Relaxed structures from a DFT study of gaseous SO2Br; name: bromodioxosulfur

They can include metastable forms and fragments. An ion may have rearranged or come apart. Learned potentials proposed many of the starting structures.

The neutral form of SO2Br (1 Br, 2 O and 1 S atoms, doublet), relaxed in ωB97X-D3(BJ):
4
pbc="F F F"
S -0.315 -0.273 -0.123
O -1.229 0.32 0.807
O -0.217 0.18 -1.479
Br 1.76 -0.226 0.794

The cation of SO2Br (1 Br, 2 O and 1 S atoms, charge +1, singlet), relaxed in ωB97X-D3(BJ):
4
pbc="F F F"
S -0.921 -0.407 -0.486
O -0.243 -0.313 0.868
O -0.222 0.199 -1.547
Br 1.387 0.521 1.165

The anion of SO2Br (1 Br, 2 O and 1 S atoms, charge -1, singlet), relaxed in ωB97X-D3(BJ):
4
pbc="F F F"
S -0.455 -0.393 -0.179
O -1.261 0.378 0.747
O -0.255 0.226 -1.474
Br 1.971 -0.211 0.906
